Relaxed structures: SrBeAsH

One point defect at a time was put into SrBeAsH: As-on-Be antisite; Sr vacancy; H interstitial. The perfect cell has 32 atoms. Its lattice was held, and the atoms relaxed.

SrBeAsH (P4/nmm), relaxed in r2SCAN (VASP):
{"group": "P4/nmm", "origin": 2, "cell": {"a": 3.908, "c": 8.943}, "sites": [["As", "2c", 0.25, 0.25, 0.8532], ["Be", "2a", 0.25, 0.75, 0], ["H", "2b", 0.25, 0.75, 0.5], ["Sr", "2c", 0.25, 0.25, 0.3373]]}

SrBeAsH (P4/nmm), relaxed in PBEsol (GPAW):
{"group": "P4/nmm", "origin": 2, "cell": {"a": 3.884, "c": 8.763}, "sites": [["As", "2c", 0.25, 0.25, 0.8495], ["Be", "2a", 0.25, 0.75, 0], ["H", "2b", 0.25, 0.75, 0.5], ["Sr", "2c", 0.25, 0.25, 0.3367]]}

A neutral As-on-Be antisite in SrBeAsH (P4/nmm), 32-atom cell, spin-polarized, relaxed in r2SCAN (VASP):
{"group": "I-4m2", "cell": {"a": 7.816, "c": 17.886}, "sites": [["As", "2a", 0, 0, 0], ["As", "8i", 0, 0.2469, 0.5756], ["As", "8i", 0, 0.2795, 0.0762], ["Be", "2b", 0, 0, 0.5], ["Be", "4f", 0, 0.5, 0.5048], ["Be", "8g", 0.241, 0.241, 0.5], ["H", "2c", 0, 0.5, 0.25], ["H", "2d", 0, 0.5, 0.75], ["H", "4e", 0, 0, 0.2442], ["H", "8h", 0.2465, 0.2535, 0.75], ["Sr", "8i", 0, 0.2449, 0.3271], ["Sr", "8i", 0, 0.2512, 0.8329]]}

A neutral As-on-Be antisite in SrBeAsH (P4/nmm), 32-atom cell, spin-polarized, relaxed in PBEsol (GPAW):
{"group": "I-4m2", "cell": {"a": 7.768, "c": 17.526}, "sites": [["As", "2a", 0, 0, 0], ["As", "8i", 0, 0.2466, 0.5775], ["As", "8i", 0, 0.2789, 0.0777], ["Be", "2b", 0, 0, 0.5], ["Be", "4f", 0, 0.5, 0.5061], ["Be", "8g", 0.241, 0.241, 0.5], ["H", "2c", 0, 0.5, 0.25], ["H", "2d", 0, 0.5, 0.75], ["H", "4e", 0, 0, 0.2441], ["H", "8h", 0.2465, 0.2535, 0.75], ["Sr", "8i", 0, 0.2444, 0.3273], ["Sr", "8i", 0, 0.2515, 0.833]]}

A neutral Sr vacancy in SrBeAsH (P4/nmm), 32-atom cell, relaxed in r2SCAN (VASP):
{"group": "I4mm", "cell": {"a": 7.816, "c": 17.886}, "sites": [["As", "2a", 0, 0, 0.4258], ["As", "2a", 0, 0, 0.9265], ["As", "4b", 0, 0.5, 0.4282], ["As", "8c", 0.2492, 0.2492, 0.0726], ["Be", "8d", 0, 0.2472, 0.0013], ["Be", "8d", 0, 0.2482, 0.4994], ["H", "8d", 0, 0.2427, 0.7467], ["H", "8d", 0, 0.2759, 0.2582], ["Sr", "2a", 0, 0, 0.6663], ["Sr", "4b", 0, 0.5, 0.171], ["Sr", "8c", 0.2493, 0.2493, 0.3254]]}

A neutral Sr vacancy in SrBeAsH (P4/nmm), 32-atom cell, relaxed in PBEsol (GPAW):
{"group": "I4mm", "cell": {"a": 7.768, "c": 17.526}, "sites": [["As", "2a", 0, 0, 0.4244], ["As", "2a", 0, 0, 0.9241], ["As", "4b", 0, 0.5, 0.4264], ["As", "8c", 0.248, 0.248, 0.0749], ["Be", "8d", 0, 0.2471, 0.0009], ["Be", "8d", 0, 0.2481, 0.5], ["H", "8d", 0, 0.2431, 0.7467], ["H", "8d", 0, 0.275, 0.2577], ["Sr", "2a", 0, 0, 0.6654], ["Sr", "4b", 0, 0.5, 0.1702], ["Sr", "8c", 0.2495, 0.2495, 0.3259]]}

A neutral H interstitial in SrBeAsH (P4/nmm), 32-atom cell, relaxed in r2SCAN (VASP):
33
Lattice="0 7.816 0 -7.816 0 0 3.908 3.908 8.9431" pbc="T T T"
As -3.935 1.979 1.27
As -0.023 1.956 1.299
As -3.935 5.837 1.27
As -0.023 5.86 1.299
Sr -5.81 7.816 2.847
Sr -2.072 7.816 2.823
Sr -5.903 3.908 3.018
Sr -1.949 3.908 3.013
H -3.938 7.816 4.389
H -3.919 3.908 4.456
H -0.027 3.908 4.521
H 1.861 5.923 4.459
H -1.873 5.971 4.452
H 0.023 7.816 4.484
H -1.873 9.661 4.452
H 1.861 9.709 4.459
H 0.662 7.816 4.949
Sr -3.929 5.885 5.889
Sr -3.929 9.746 5.889
Sr -0.025 5.767 6.069
Sr -0.025 9.864 6.069
As -2.001 3.908 7.638
As 1.952 3.908 7.649
As -1.98 7.816 7.61
As 1.926 7.816 7.614
Be -0.032 3.908 8.929
Be 3.891 3.908 8.942
Be -1.995 5.87 8.934
Be 1.944 5.886 8.933
Be -0.024 7.816 8.916
Be 3.885 7.816 8.925
Be 1.944 9.746 8.933
Be -1.995 9.762 8.934

A neutral H interstitial in SrBeAsH (P4/nmm), 32-atom cell, relaxed in PBEsol (GPAW):
33
Lattice="0 7.768 0 -7.768 0 0 3.884 3.884 8.7629" pbc="T T T"
Be -0.02 0 0.001
As -0.027 1.946 1.3
As -3.913 1.969 1.27
As -3.913 5.799 1.27
As -0.027 5.822 1.3
Sr -5.779 7.768 2.777
Sr -2.05 7.768 2.768
Sr -1.943 3.884 2.946
Sr -5.869 3.884 2.951
H -3.916 7.768 4.297
H -3.902 3.884 4.364
H -0.029 3.884 4.424
H -1.87 5.928 4.361
H 1.845 5.896 4.37
H 0.061 7.768 4.435
H -1.87 9.608 4.361
H 1.845 9.64 4.37
H 0.738 7.768 4.902
Sr -3.907 5.847 5.771
Sr -3.907 9.689 5.771
Sr -0.032 5.736 5.947
Sr -0.032 9.8 5.947
As -1.971 7.768 7.422
As 1.909 7.768 7.422
As -1.994 3.884 7.455
As 1.939 3.884 7.463
Be -0.033 3.884 8.749
Be -1.985 5.835 8.75
Be 1.926 5.849 8.747
Be -0.028 7.768 8.73
Be 3.859 7.768 8.74
Be -1.985 9.7 8.75
Be 1.926 9.687 8.747
